Relaxed structures from a DFT study of one NO molecule in amorphous silicon oxycarbide with 9% C and no H (modelled as Si42C10O64)

They can include metastable forms, forms that only their symmetry keeps from distorting, and reference structures, such as a clean host or a free molecule. Many lattices were held, and may come from another functional. Learned potentials proposed many of the starting structures, and made any amorphous part.

A cell of the film with one added NO (10 C, 1 N, 65 O and 42 Si atoms, net moment 1 μB), relaxed in r2SCAN+rVV10:
118
Lattice="11.5211 0.0333 0.2848 0.0338 11.5168 0.5109 0.2905 0.5199 11.7174" pbc="T T T"
O 0.252 8.834 0.47
Si 11.066 0.727 0.597
Si 7.921 7.417 0.642
O 4.879 2.656 0.84
C 4.299 5.519 0.861
O 9.731 1.338 1.32
O 1.623 4.456 1.401
O 11.361 6.433 1.433
Si 0.415 3.33 1.493
O 6.971 4.509 1.495
O 2.721 1.251 1.589
Si 9.977 5.596 1.612
O 6.616 7.097 1.559
O 8.793 8.42 1.591
Si 5.886 5.705 1.862
O 10.471 4.096 1.951
Si 0.529 9.29 1.993
Si 3.993 2.144 2.092
Si 2.95 5.119 2.13
C 0.266 11.12 2.173
O 7.414 1.41 2.345
Si 1.493 0.654 2.519
O 1.986 8.842 2.522
Si 8.925 1.039 2.668
O 9.271 6.25 2.913
O 4.885 1.132 2.992
C 0.759 2.315 3.075
C 3.579 3.661 3.148
O 2.588 6.435 3.054
Si 9.208 7.883 3.093
O 5.546 5.606 3.443
Si 6.331 1.61 3.513
C 10.761 8.685 3.617
O 9.071 10.978 3.585
Si 2.469 7.914 3.764
Si 10.583 10.489 3.84
O 6.312 3.166 3.864
O 9.556 1.742 3.989
Si 2.097 3.192 4.091
Si 5.102 4.184 4.108
O 8.098 8.061 4.246
O 2.185 11.201 4.18
O 3.9 8.538 4.253
Si 10.901 2.363 4.621
O 1.406 4.552 4.68
O 6.808 0.82 4.801
O 10.438 3.853 5.098
O 2.562 2.188 5.295
Si 11.193 8.003 5.342
C 1.425 8.423 5.331
Si 1.357 10.339 5.31
O 11.305 10.829 5.268
O 11.013 6.386 5.409
O 5.899 7.712 5.642
O 5.047 4.296 5.716
Si 11.507 4.891 5.708
O 3.606 6.461 5.68
Si 4.332 7.942 5.7
Si 7.38 8.291 5.655
O 7.343 9.875 5.915
O 11.568 1.709 5.991
Si 1.557 1.353 6.257
O 4.966 10.9 6.414
Si 6.565 11.197 6.379
Si 4.17 5.264 6.632
O 10.341 8.593 6.629
O 8.071 7.566 6.922
C 1.929 11.058 6.88
O 0.262 4.556 6.997
O 7.908 4.368 7.139
O 2.955 4.402 7.208
Si 1.87 8.052 7.193
C 3.68 8.613 7.364
Si 3.709 10.548 7.382
O 1.839 1.762 7.809
O 5.01 6.041 7.776
O 1.644 6.559 7.808
Si 9.23 8.285 7.796
O 7.208 11.709 7.761
Si 1.574 4.929 7.874
O 0.876 8.948 8.182
N 8.136 4.465 8.276
Si 0.912 10.552 8.386
Si 4.643 7.447 8.521
O 8.694 9.644 8.515
O 3.967 11.559 8.684
Si 2.652 0.791 8.871
O 9.698 7.252 8.946
O 11.047 11.417 8.878
O 6.004 8.174 9.021
Si 7.832 10.934 9.032
O 1.566 4.192 9.298
Si 10.288 0.786 9.55
O 10.451 2.414 9.513
O 1.758 10.999 9.721
O 3.868 6.94 9.855
O 6.519 10.551 9.933
O 8.765 11.912 9.909
O 10.713 5.044 10.017
O 2.843 1.783 10.11
Si 10.265 6.584 10.304
Si 6.231 9.036 10.387
Si 2.199 3.261 10.472
Si 10.522 3.567 10.686
O 11.615 7.454 10.652
O 3.579 4.104 10.813
O 6.466 4.731 10.865
O 7.65 8.631 11.034
O 8.988 3.694 11.352
Si 3.982 7.385 11.419
O 4.958 8.724 11.366
C 0.584 2.948 11.534
O 10.927 11.906 11.518
Si 4.969 4.478 11.589
Si 7.931 4.889 11.709
Si 0.837 7.824 11.734
C 9.133 6.413 11.803
O 2.436 7.675 11.791

A cell of the film with one added NO (10 C, 1 N, 65 O and 42 Si atoms, net moment 1 μB), relaxed in r2SCAN+rVV10:
118
Lattice="11.5211 0.0333 0.2848 0.0338 11.5168 0.5109 0.2905 0.5199 11.7174" pbc="T T T"
O 0.247 8.83 0.47
Si 11.063 0.724 0.598
Si 7.916 7.413 0.646
O 4.876 2.655 0.844
C 4.294 5.516 0.862
O 9.725 1.332 1.318
O 1.622 4.45 1.397
O 11.359 6.427 1.43
Si 0.412 3.326 1.492
O 6.968 4.507 1.5
O 2.72 1.246 1.589
Si 9.975 5.592 1.613
O 6.612 7.094 1.562
O 8.789 8.416 1.594
Si 5.882 5.702 1.865
O 10.468 4.091 1.952
Si 0.526 9.286 1.994
Si 3.99 2.142 2.095
Si 2.946 5.115 2.131
C 0.262 11.116 2.174
O 7.41 1.402 2.348
Si 1.491 0.649 2.519
O 1.982 8.838 2.522
Si 8.922 1.032 2.667
O 9.269 6.246 2.914
O 4.881 1.13 2.996
C 0.758 2.31 3.074
O 2.58 6.43 3.055
Si 9.207 7.878 3.095
C 3.574 3.659 3.151
O 5.54 5.606 3.445
Si 6.328 1.61 3.515
C 10.759 8.68 3.618
O 9.067 10.97 3.583
Si 2.462 7.908 3.764
Si 10.58 10.484 3.841
O 6.309 3.167 3.859
O 9.555 1.731 3.988
Si 2.092 3.19 4.094
Si 5.099 4.183 4.11
O 2.18 11.195 4.181
O 8.1 8.056 4.251
O 3.893 8.533 4.253
Si 10.9 2.354 4.619
O 1.397 4.547 4.683
O 6.803 0.827 4.809
O 10.434 3.841 5.099
O 2.558 2.185 5.296
Si 11.189 7.995 5.343
C 1.42 8.418 5.333
Si 1.353 10.334 5.311
O 11.3 10.822 5.27
O 11.009 6.38 5.408
O 5.894 7.715 5.637
O 5.05 4.291 5.719
Si 11.495 4.884 5.714
O 3.606 6.454 5.682
Si 4.327 7.937 5.7
Si 7.374 8.296 5.654
O 7.341 9.88 5.909
O 11.565 1.7 5.99
Si 1.555 1.348 6.258
O 4.963 10.897 6.416
Si 6.561 11.198 6.381
Si 4.175 5.259 6.636
O 10.334 8.582 6.632
O 8.054 7.575 6.931
C 1.926 11.053 6.881
O 0.266 4.544 6.999
N 8.432 4.795 7.111
O 2.96 4.399 7.216
Si 1.867 8.047 7.194
C 3.676 8.609 7.364
Si 3.706 10.544 7.383
O 1.835 1.757 7.81
O 5.015 6.043 7.775
O 1.641 6.554 7.809
Si 9.224 8.283 7.801
O 7.205 11.704 7.765
Si 1.575 4.923 7.875
O 8.024 4.456 8.149
O 0.87 8.944 8.181
Si 0.908 10.548 8.386
Si 4.642 7.446 8.522
O 8.695 9.643 8.521
O 3.964 11.553 8.686
Si 2.648 0.786 8.873
O 11.044 11.415 8.878
O 9.675 7.239 8.95
O 6 8.177 9.023
Si 7.829 10.931 9.036
O 1.564 4.188 9.3
Si 10.286 0.783 9.55
O 10.444 2.413 9.511
O 1.754 10.994 9.721
O 3.868 6.936 9.855
O 6.518 10.55 9.939
O 8.762 11.911 9.911
O 10.711 5.043 10.02
O 2.839 1.777 10.112
Si 10.26 6.581 10.307
Si 6.226 9.034 10.391
Si 2.196 3.256 10.473
O 11.605 7.457 10.649
Si 10.52 3.565 10.685
O 3.577 4.098 10.814
O 6.464 4.731 10.87
O 7.645 8.626 11.037
O 8.982 3.692 11.347
Si 3.978 7.381 11.419
O 4.952 8.722 11.368
C 0.58 2.944 11.534
O 10.926 11.903 11.517
Si 4.966 4.475 11.59
Si 7.927 4.886 11.714
Si 0.832 7.822 11.732
C 9.128 6.409 11.807
O 2.431 7.671 11.786

A cell of the film with one added NO (10 C, 1 N, 65 O and 42 Si atoms, net moment 1 μB), relaxed in r2SCAN+rVV10:
118
Lattice="11.5211 0.0333 0.2848 0.0338 11.5168 0.5109 0.2905 0.5199 11.7174" pbc="T T T"
O 0.25 8.832 0.471
Si 11.063 0.725 0.597
Si 7.916 7.413 0.649
O 4.878 2.654 0.841
C 4.296 5.516 0.861
O 9.725 1.335 1.316
O 1.621 4.453 1.4
O 11.359 6.429 1.431
Si 0.414 3.326 1.492
O 6.968 4.503 1.502
O 2.72 1.249 1.589
Si 9.977 5.591 1.611
O 6.612 7.09 1.564
O 8.785 8.417 1.603
O 5.955 10.194 1.776
O 10.469 4.09 1.947
Si 5.882 5.7 1.866
Si 0.528 9.289 1.994
Si 3.99 2.146 2.094
Si 2.946 5.118 2.13
C 0.263 11.119 2.173
O 7.409 1.405 2.349
Si 1.491 0.652 2.519
O 1.986 8.842 2.521
Si 8.922 1.037 2.667
O 9.274 6.242 2.914
N 6.149 9.968 2.902
O 4.875 1.14 3.004
C 0.758 2.312 3.074
C 3.575 3.663 3.148
O 2.582 6.434 3.053
Si 9.214 7.873 3.1
O 5.541 5.605 3.445
Si 6.327 1.607 3.52
C 10.763 8.682 3.618
O 9.066 10.973 3.578
Si 2.46 7.911 3.765
Si 10.579 10.486 3.839
O 6.309 3.165 3.863
O 9.557 1.735 3.986
Si 2.095 3.191 4.09
Si 5.099 4.182 4.11
O 2.181 11.197 4.178
O 8.125 8.041 4.271
O 3.891 8.54 4.252
Si 10.9 2.36 4.62
O 1.404 4.551 4.679
O 6.809 0.828 4.813
O 10.437 3.85 5.096
O 2.561 2.188 5.294
Si 11.187 8 5.347
C 1.419 8.422 5.333
Si 1.352 10.337 5.31
O 11.299 10.825 5.268
O 11.011 6.383 5.41
O 5.897 7.727 5.63
O 5.048 4.296 5.718
Si 11.504 4.888 5.709
O 3.609 6.462 5.678
Si 4.33 7.945 5.699
Si 7.382 8.294 5.661
O 7.359 9.878 5.92
O 11.567 1.706 5.989
Si 1.556 1.352 6.256
O 4.969 10.89 6.408
Si 6.567 11.193 6.379
Si 4.176 5.267 6.633
O 10.332 8.583 6.636
O 8.055 7.564 6.936
C 1.928 11.057 6.878
O 0.268 4.552 6.996
O 2.96 4.406 7.212
Si 1.869 8.051 7.194
C 3.678 8.614 7.363
Si 3.71 10.547 7.378
O 1.839 1.762 7.807
O 5.013 6.051 7.773
O 1.642 6.559 7.809
Si 9.219 8.279 7.804
O 7.201 11.701 7.769
Si 1.577 4.928 7.873
O 0.874 8.948 8.182
Si 0.912 10.552 8.385
Si 4.643 7.452 8.523
O 8.692 9.639 8.527
O 3.968 11.56 8.678
Si 2.654 0.79 8.868
O 11.047 11.417 8.877
O 9.68 7.238 8.952
O 5.997 8.187 9.029
Si 7.828 10.93 9.039
O 1.565 4.191 9.298
Si 10.288 0.784 9.549
O 10.448 2.413 9.514
O 1.762 10.997 9.718
O 3.867 6.939 9.854
O 6.519 10.556 9.949
O 8.765 11.911 9.911
O 10.71 5.043 10.021
O 2.844 1.781 10.108
Si 10.262 6.583 10.309
Si 6.225 9.041 10.4
Si 2.199 3.259 10.47
Si 10.523 3.565 10.687
O 11.608 7.458 10.651
O 3.578 4.102 10.812
O 6.468 4.732 10.869
O 7.645 8.626 11.041
O 8.982 3.694 11.343
Si 3.979 7.381 11.419
O 4.95 8.723 11.374
C 0.583 2.945 11.533
O 10.927 11.903 11.517
Si 4.968 4.475 11.589
Si 7.928 4.887 11.718
Si 0.834 7.823 11.733
C 9.13 6.41 11.809
O 2.432 7.67 11.789

A cell of the film with one added NO (10 C, 1 N, 65 O and 42 Si atoms, net moment 1 μB), relaxed in r2SCAN+rVV10:
118
Lattice="11.5211 0.0333 0.2848 0.0338 11.5168 0.5109 0.2905 0.5199 11.7174" pbc="T T T"
O 0.25 8.831 0.473
Si 11.063 0.725 0.601
Si 7.917 7.412 0.648
O 4.879 2.652 0.844
C 4.296 5.514 0.864
O 9.726 1.336 1.321
O 1.621 4.452 1.404
O 11.359 6.429 1.435
Si 0.414 3.326 1.496
O 6.969 4.502 1.505
O 2.721 1.247 1.593
Si 9.976 5.592 1.615
O 6.613 7.09 1.564
O 8.788 8.416 1.598
N 5.977 10.248 1.617
Si 5.882 5.699 1.867
O 10.469 4.091 1.953
Si 0.528 9.289 1.997
Si 3.992 2.143 2.096
Si 2.947 5.117 2.133
C 0.263 11.118 2.176
O 7.41 1.406 2.352
Si 1.491 0.652 2.522
O 1.986 8.842 2.524
Si 8.923 1.038 2.672
O 6.173 9.983 2.733
O 9.271 6.245 2.917
O 4.879 1.137 3.005
C 0.758 2.312 3.078
O 2.583 6.433 3.056
Si 9.209 7.876 3.099
C 3.577 3.661 3.152
O 5.541 5.605 3.447
Si 6.328 1.611 3.523
C 10.761 8.682 3.62
O 9.068 10.975 3.584
Si 2.462 7.91 3.768
Si 10.58 10.486 3.843
O 6.311 3.167 3.868
O 9.556 1.738 3.992
Si 2.096 3.19 4.094
Si 5.098 4.183 4.113
O 2.181 11.197 4.183
O 8.112 8.047 4.263
O 3.893 8.536 4.255
Si 10.901 2.36 4.624
O 1.405 4.55 4.683
O 6.808 0.823 4.812
O 10.439 3.85 5.101
O 2.561 2.187 5.298
Si 11.188 7.999 5.348
C 1.419 8.421 5.335
Si 1.352 10.337 5.314
O 11.3 10.825 5.272
O 11.012 6.382 5.413
O 5.895 7.719 5.636
O 5.048 4.297 5.721
Si 11.506 4.888 5.713
O 3.606 6.46 5.683
Si 4.328 7.942 5.702
Si 7.378 8.291 5.66
O 7.347 9.876 5.913
O 11.567 1.706 5.993
Si 1.556 1.351 6.261
O 4.965 10.895 6.413
Si 6.563 11.193 6.382
Si 4.175 5.266 6.638
O 10.333 8.584 6.637
O 8.057 7.565 6.933
C 1.927 11.056 6.883
O 0.269 4.551 6.999
O 2.961 4.404 7.218
Si 1.867 8.05 7.197
C 3.676 8.614 7.365
Si 3.707 10.546 7.383
O 1.839 1.76 7.812
O 5.012 6.051 7.778
O 1.642 6.558 7.813
Si 9.22 8.278 7.804
O 7.201 11.699 7.769
Si 1.577 4.928 7.878
O 0.872 8.946 8.185
Si 0.911 10.551 8.389
Si 4.641 7.453 8.526
O 8.692 9.639 8.525
O 3.967 11.557 8.684
Si 2.652 0.788 8.874
O 11.046 11.416 8.882
O 9.68 7.238 8.953
O 5.992 8.191 9.032
Si 7.828 10.929 9.04
O 1.564 4.191 9.303
O 10.448 2.412 9.517
Si 10.287 0.783 9.553
O 1.758 10.997 9.723
O 3.865 6.939 9.858
O 8.764 11.91 9.912
O 10.709 5.042 10.021
O 6.521 10.556 9.951
O 2.842 1.78 10.114
Si 10.262 6.581 10.311
Si 6.225 9.042 10.404
Si 2.198 3.258 10.475
Si 10.523 3.564 10.689
O 11.608 7.456 10.654
O 3.579 4.1 10.816
O 6.469 4.73 10.872
O 7.646 8.616 11.035
O 8.983 3.692 11.346
Si 3.978 7.38 11.422
O 4.949 8.722 11.378
C 0.582 2.945 11.537
O 10.925 11.903 11.522
Si 4.969 4.474 11.591
Si 7.929 4.885 11.72
Si 0.833 7.822 11.736
C 9.131 6.408 11.812
O 2.431 7.668 11.794

A cell of the film with one added NO (10 C, 1 N, 65 O and 42 Si atoms, net moment 1 μB), relaxed in r2SCAN+rVV10:
118
Lattice="11.5211 0.0333 0.2848 0.0338 11.5168 0.5109 0.2905 0.5199 11.7174" pbc="T T T"
O 0.232 8.818 0.481
Si 11.046 0.708 0.606
Si 7.9 7.399 0.652
O 4.859 2.638 0.85
C 4.279 5.5 0.869
O 9.709 1.319 1.325
O 1.604 4.437 1.409
O 11.342 6.415 1.441
Si 0.396 3.311 1.501
O 6.953 4.489 1.501
O 2.7 1.233 1.597
Si 9.958 5.578 1.619
O 6.596 7.077 1.568
O 8.772 8.402 1.603
Si 5.867 5.684 1.87
O 10.451 4.077 1.955
Si 0.508 9.272 2.005
Si 3.973 2.126 2.101
Si 2.93 5.1 2.139
C 0.244 11.102 2.183
O 7.394 1.392 2.351
Si 1.472 0.636 2.528
O 1.965 8.823 2.532
Si 8.904 1.02 2.674
O 9.252 6.23 2.921
O 4.864 1.112 2.999
C 0.738 2.297 3.083
O 2.568 6.415 3.064
Si 9.188 7.862 3.104
C 3.558 3.643 3.158
O 5.529 5.585 3.45
Si 6.311 1.589 3.52
C 10.74 8.666 3.627
O 9.049 10.959 3.591
Si 2.447 7.894 3.774
Si 10.561 10.47 3.849
O 6.291 3.144 3.875
O 9.537 1.72 3.995
Si 2.075 3.174 4.101
Si 5.082 4.165 4.117
O 2.163 11.182 4.188
O 8.08 8.037 4.259
O 3.879 8.518 4.263
Si 10.88 2.344 4.629
O 1.381 4.532 4.691
O 6.79 0.794 4.804
O 10.413 3.831 5.111
O 2.541 2.17 5.303
C 1.403 8.403 5.341
Si 1.335 10.32 5.319
O 11.283 10.809 5.277
O 10.991 6.366 5.42
Si 11.171 7.982 5.352
O 5.031 4.281 5.725
Si 11.481 4.87 5.721
O 3.585 6.441 5.691
O 5.878 7.691 5.651
Si 4.311 7.922 5.71
Si 7.36 8.268 5.667
O 7.324 9.852 5.928
O 11.548 1.69 5.999
Si 1.537 1.334 6.266
O 4.947 10.879 6.422
Si 6.545 11.175 6.386
Si 4.152 5.245 6.642
O 10.315 8.572 6.637
O 8.047 7.54 6.935
C 1.909 11.039 6.888
O 0.245 4.533 7.008
O 2.936 4.383 7.216
Si 1.849 8.031 7.202
C 3.659 8.594 7.373
Si 3.689 10.528 7.39
O 7.489 3.783 7.724
O 1.819 1.742 7.818
O 4.991 6.024 7.786
O 1.624 6.539 7.819
Si 9.208 8.262 7.807
O 7.189 11.69 7.768
Si 1.556 4.908 7.883
N 8.286 4.531 8.124
O 0.852 8.929 8.188
Si 0.891 10.534 8.393
Si 4.622 7.429 8.532
O 8.673 9.623 8.523
O 3.948 11.538 8.692
Si 2.633 0.77 8.879
O 11.028 11.402 8.885
O 9.676 7.233 8.96
O 5.983 8.156 9.031
Si 7.812 10.915 9.038
O 1.55 4.168 9.306
O 10.425 2.402 9.519
Si 10.269 0.771 9.555
O 1.738 10.978 9.728
O 3.846 6.924 9.865
O 6.501 10.534 9.941
O 8.745 11.898 9.912
O 10.71 5.031 10.041
O 2.824 1.76 10.12
Si 10.25 6.569 10.316
Si 6.211 9.018 10.397
Si 2.182 3.239 10.48
Si 10.51 3.551 10.698
O 11.595 7.446 10.661
O 3.56 4.083 10.821
O 6.447 4.714 10.872
O 7.63 8.614 11.044
O 8.968 3.678 11.35
Si 3.962 7.367 11.429
O 4.938 8.707 11.376
C 0.566 2.927 11.543
O 10.908 11.891 11.523
Si 4.95 4.459 11.596
Si 7.912 4.873 11.713
Si 0.818 7.809 11.744
C 9.113 6.396 11.813
O 2.417 7.659 11.803

A cell of the film with one added NO (10 C, 1 N, 65 O and 42 Si atoms, net moment 1 μB), relaxed in r2SCAN+rVV10:
118
Lattice="11.5211 0.0333 0.2848 0.0338 11.5168 0.5109 0.2905 0.5199 11.7174" pbc="T T T"
O 0.253 8.834 0.474
Si 11.068 0.726 0.6
Si 7.922 7.416 0.649
O 4.882 2.656 0.841
C 4.3 5.519 0.864
O 9.731 1.337 1.321
O 1.624 4.455 1.404
O 11.364 6.432 1.435
Si 0.417 3.328 1.495
O 6.971 4.508 1.504
O 2.724 1.249 1.59
Si 9.981 5.596 1.617
O 6.618 7.096 1.566
O 8.796 8.419 1.595
Si 5.885 5.706 1.868
O 10.472 4.094 1.953
Si 0.531 9.289 1.998
Si 3.996 2.143 2.092
Si 2.95 5.118 2.133
C 0.267 11.119 2.176
O 7.417 1.407 2.35
Si 1.496 0.652 2.521
O 1.987 8.84 2.526
Si 8.928 1.037 2.671
O 9.275 6.249 2.918
O 4.888 1.131 2.993
C 0.762 2.313 3.076
C 3.581 3.66 3.149
O 2.587 6.432 3.058
Si 9.212 7.882 3.098
O 5.544 5.607 3.448
Si 6.333 1.611 3.517
C 10.763 8.684 3.622
O 9.074 10.976 3.587
Si 2.469 7.91 3.768
Si 10.585 10.488 3.844
O 6.313 3.167 3.864
O 9.56 1.738 3.991
Si 2.1 3.189 4.093
Si 5.101 4.184 4.11
O 8.1 8.059 4.248
O 2.186 11.198 4.182
O 3.901 8.531 4.257
Si 10.905 2.361 4.623
O 1.409 4.548 4.684
O 6.808 0.825 4.81
O 10.442 3.851 5.099
O 2.568 2.185 5.295
Si 11.196 7.999 5.347
C 1.426 8.422 5.336
Si 1.359 10.337 5.314
O 11.306 10.826 5.273
O 11.018 6.383 5.41
O 5.9 7.712 5.643
O 5.05 4.292 5.718
Si 11.509 4.888 5.711
O 3.612 6.453 5.69
Si 4.333 7.935 5.705
Si 7.381 8.29 5.656
O 7.347 9.875 5.913
O 11.573 1.708 5.993
Si 1.563 1.352 6.259
O 4.967 10.897 6.412
Si 6.565 11.193 6.379
Si 4.179 5.255 6.644
O 10.344 8.584 6.638
O 8.07 7.563 6.923
C 1.933 11.057 6.883
O 0.268 4.553 6.999
O 2.958 4.399 7.215
Si 1.873 8.05 7.198
C 3.683 8.612 7.367
Si 3.712 10.547 7.384
O 1.845 1.763 7.81
O 5.017 6.042 7.783
O 1.645 6.558 7.814
Si 9.228 8.278 7.801
O 7.205 11.701 7.765
Si 1.578 4.928 7.877
O 7.136 3.245 8.007
O 0.879 8.948 8.187
Si 0.917 10.553 8.39
N 6.088 3.02 8.46
Si 4.646 7.447 8.526
O 8.695 9.639 8.519
O 3.975 11.561 8.682
Si 2.661 0.793 8.872
O 11.052 11.417 8.882
O 9.681 7.24 8.954
O 6.005 8.177 9.027
Si 7.833 10.929 9.037
O 1.565 4.193 9.303
O 10.449 2.414 9.516
Si 10.29 0.785 9.551
O 1.766 11.001 9.722
O 3.871 6.941 9.859
O 6.523 10.552 9.942
O 8.767 11.911 9.908
O 10.71 5.044 10.021
O 2.846 1.783 10.114
Si 10.265 6.583 10.311
Si 6.231 9.036 10.394
Si 2.201 3.261 10.473
Si 10.525 3.565 10.688
O 11.611 7.458 10.654
O 3.579 4.107 10.817
O 6.471 4.739 10.871
O 7.65 8.628 11.04
O 8.983 3.695 11.344
Si 3.983 7.385 11.423
O 4.958 8.725 11.373
C 0.585 2.947 11.536
O 10.928 11.904 11.52
Si 4.97 4.478 11.591
Si 7.933 4.89 11.722
Si 0.837 7.825 11.736
C 9.134 6.412 11.812
O 2.436 7.675 11.792

A cell of the film with one added NO (10 C, 1 N, 65 O and 42 Si atoms, net moment 1 μB), relaxed in r2SCAN+rVV10:
118
Lattice="11.5211 0.0333 0.2848 0.0338 11.5168 0.5109 0.2905 0.5199 11.7174" pbc="T T T"
O 0.253 8.833 0.471
Si 11.065 0.725 0.6
Si 7.919 7.417 0.644
O 4.884 2.652 0.846
C 4.298 5.516 0.861
O 5.143 10.947 1.071
O 9.723 1.331 1.316
O 1.622 4.454 1.403
O 11.361 6.431 1.433
Si 0.415 3.329 1.496
O 6.97 4.509 1.504
N 6.042 10.348 1.505
O 2.721 1.252 1.593
Si 9.977 5.596 1.616
O 6.615 7.099 1.563
O 8.8 8.417 1.588
Si 5.884 5.707 1.865
O 10.47 4.094 1.954
Si 0.529 9.29 1.995
Si 3.995 2.142 2.097
Si 2.949 5.118 2.131
C 0.265 11.12 2.176
O 7.411 1.41 2.351
Si 1.493 0.654 2.522
O 1.987 8.843 2.521
Si 8.923 1.036 2.669
O 9.273 6.25 2.917
O 4.881 1.141 3.014
C 0.759 2.314 3.077
C 3.579 3.662 3.149
O 2.586 6.435 3.053
Si 9.209 7.883 3.093
O 5.541 5.611 3.445
Si 6.332 1.616 3.525
C 10.762 8.684 3.619
O 9.07 10.975 3.587
Si 2.467 7.913 3.764
Si 10.582 10.488 3.843
O 6.316 3.174 3.865
O 9.558 1.74 3.987
Si 2.098 3.191 4.093
Si 5.101 4.187 4.109
O 8.098 8.064 4.244
O 2.185 11.199 4.181
O 3.899 8.538 4.25
Si 10.902 2.361 4.623
O 1.407 4.551 4.683
O 6.813 0.829 4.814
O 10.44 3.851 5.1
O 2.563 2.188 5.297
Si 11.193 8 5.344
C 1.424 8.423 5.332
Si 1.357 10.338 5.312
O 11.304 10.827 5.271
O 11.016 6.383 5.41
O 5.898 7.719 5.637
O 5.048 4.296 5.717
Si 11.508 4.888 5.711
O 3.607 6.461 5.679
Si 4.331 7.943 5.699
Si 7.38 8.296 5.652
O 7.347 9.879 5.913
O 11.569 1.707 5.992
Si 1.559 1.352 6.26
O 4.97 10.9 6.416
Si 6.568 11.198 6.383
Si 4.173 5.265 6.633
O 10.342 8.584 6.635
O 8.068 7.565 6.918
C 1.931 11.058 6.881
O 0.268 4.553 6.999
O 2.959 4.403 7.213
Si 1.87 8.051 7.194
C 3.679 8.614 7.362
Si 3.711 10.548 7.383
O 1.841 1.76 7.811
O 5.011 6.046 7.773
O 1.645 6.559 7.81
Si 9.227 8.276 7.798
O 7.212 11.702 7.768
Si 1.578 4.928 7.877
O 0.875 8.947 8.182
Si 0.913 10.551 8.387
Si 4.642 7.449 8.52
O 8.698 9.636 8.519
O 3.97 11.558 8.686
Si 2.654 0.789 8.874
O 9.681 7.234 8.948
O 11.049 11.417 8.88
O 5.999 8.18 9.02
Si 7.836 10.925 9.037
O 1.568 4.193 9.303
O 10.446 2.411 9.518
Si 10.291 0.782 9.553
O 1.76 10.997 9.722
O 3.866 6.937 9.852
O 6.525 10.547 9.94
O 8.768 11.903 9.917
O 10.71 5.042 10.021
O 2.842 1.78 10.114
Si 10.262 6.582 10.309
Si 6.231 9.031 10.391
Si 2.199 3.259 10.475
Si 10.523 3.564 10.69
O 11.608 7.458 10.651
O 3.581 4.099 10.819
O 6.471 4.729 10.872
O 7.651 8.611 11.025
O 8.983 3.693 11.348
Si 3.979 7.378 11.416
O 4.957 8.715 11.367
C 0.582 2.946 11.537
O 10.933 11.902 11.52
Si 4.972 4.473 11.593
Si 7.931 4.888 11.72
Si 0.835 7.824 11.733
C 9.132 6.41 11.81
O 2.434 7.671 11.788

A cell of the film with one added NO (10 C, 1 N, 65 O and 42 Si atoms, net moment 1 μB), relaxed in r2SCAN+rVV10:
118
Lattice="11.5211 0.0333 0.2848 0.0338 11.5168 0.5109 0.2905 0.5199 11.7174" pbc="T T T"
O 0.253 8.834 0.471
Si 11.065 0.726 0.6
Si 7.918 7.418 0.645
O 4.885 2.653 0.846
C 4.297 5.516 0.861
N 5.182 10.918 1.053
O 9.724 1.333 1.317
O 1.621 4.455 1.403
O 11.36 6.432 1.433
Si 0.413 3.329 1.496
O 6.969 4.51 1.504
O 6.087 10.34 1.508
O 2.721 1.251 1.594
Si 9.976 5.597 1.615
O 6.613 7.099 1.562
O 8.796 8.419 1.59
Si 5.882 5.708 1.865
O 10.469 4.095 1.953
Si 0.529 9.291 1.995
Si 3.996 2.14 2.096
Si 2.948 5.118 2.131
C 0.265 11.12 2.176
O 7.411 1.412 2.351
Si 1.492 0.655 2.523
O 1.988 8.844 2.521
Si 8.923 1.037 2.669
O 9.271 6.251 2.916
O 4.882 1.141 3.017
C 0.758 2.314 3.078
C 3.578 3.662 3.149
O 2.585 6.435 3.053
Si 9.208 7.884 3.093
O 5.54 5.611 3.445
Si 6.333 1.617 3.525
C 10.761 8.684 3.619
O 9.069 10.976 3.586
Si 2.467 7.913 3.764
Si 10.582 10.489 3.843
O 6.316 3.175 3.867
O 9.558 1.739 3.988
Si 2.098 3.191 4.093
Si 5.1 4.187 4.109
O 8.097 8.066 4.244
O 2.184 11.199 4.181
O 3.899 8.539 4.251
Si 10.901 2.361 4.623
O 1.407 4.551 4.683
O 6.815 0.828 4.812
O 10.439 3.851 5.101
O 2.563 2.188 5.297
Si 11.193 8 5.343
C 1.424 8.423 5.332
Si 1.356 10.339 5.312
O 11.303 10.827 5.271
O 11.016 6.383 5.409
O 5.897 7.717 5.637
O 5.045 4.296 5.717
Si 11.507 4.888 5.711
O 3.605 6.461 5.679
Si 4.33 7.942 5.699
Si 7.379 8.294 5.653
O 7.344 9.878 5.915
O 11.569 1.707 5.993
Si 1.558 1.352 6.26
O 4.97 10.903 6.418
Si 6.568 11.199 6.384
Si 4.171 5.264 6.633
O 10.341 8.584 6.634
O 8.067 7.564 6.918
C 1.93 11.058 6.882
O 0.268 4.554 6.999
O 2.958 4.403 7.213
Si 1.87 8.052 7.194
C 3.68 8.615 7.363
Si 3.711 10.549 7.384
O 1.84 1.76 7.812
O 5.01 6.045 7.773
O 1.645 6.56 7.81
Si 9.227 8.275 7.797
O 7.215 11.705 7.767
Si 1.577 4.929 7.877
O 0.875 8.948 8.182
Si 0.912 10.552 8.387
Si 4.641 7.447 8.52
O 8.698 9.636 8.518
O 3.968 11.557 8.687
Si 2.653 0.788 8.875
O 9.681 7.235 8.948
O 11.048 11.417 8.88
O 6.001 8.175 9.021
Si 7.836 10.925 9.035
O 1.567 4.194 9.303
O 10.444 2.411 9.519
Si 10.289 0.782 9.554
O 1.758 10.996 9.722
O 3.865 6.936 9.852
O 6.522 10.546 9.933
O 8.767 11.901 9.919
O 10.709 5.042 10.022
O 2.841 1.781 10.115
Si 10.262 6.582 10.309
Si 6.229 9.031 10.389
Si 2.198 3.259 10.476
Si 10.522 3.564 10.69
O 11.607 7.458 10.651
O 3.58 4.099 10.819
O 6.47 4.73 10.871
O 7.649 8.621 11.031
O 8.982 3.694 11.348
Si 3.978 7.378 11.416
O 4.956 8.714 11.366
C 0.582 2.947 11.537
O 10.932 11.902 11.521
Si 4.971 4.474 11.593
Si 7.93 4.889 11.72
Si 0.834 7.824 11.733
C 9.13 6.412 11.81
O 2.433 7.671 11.788
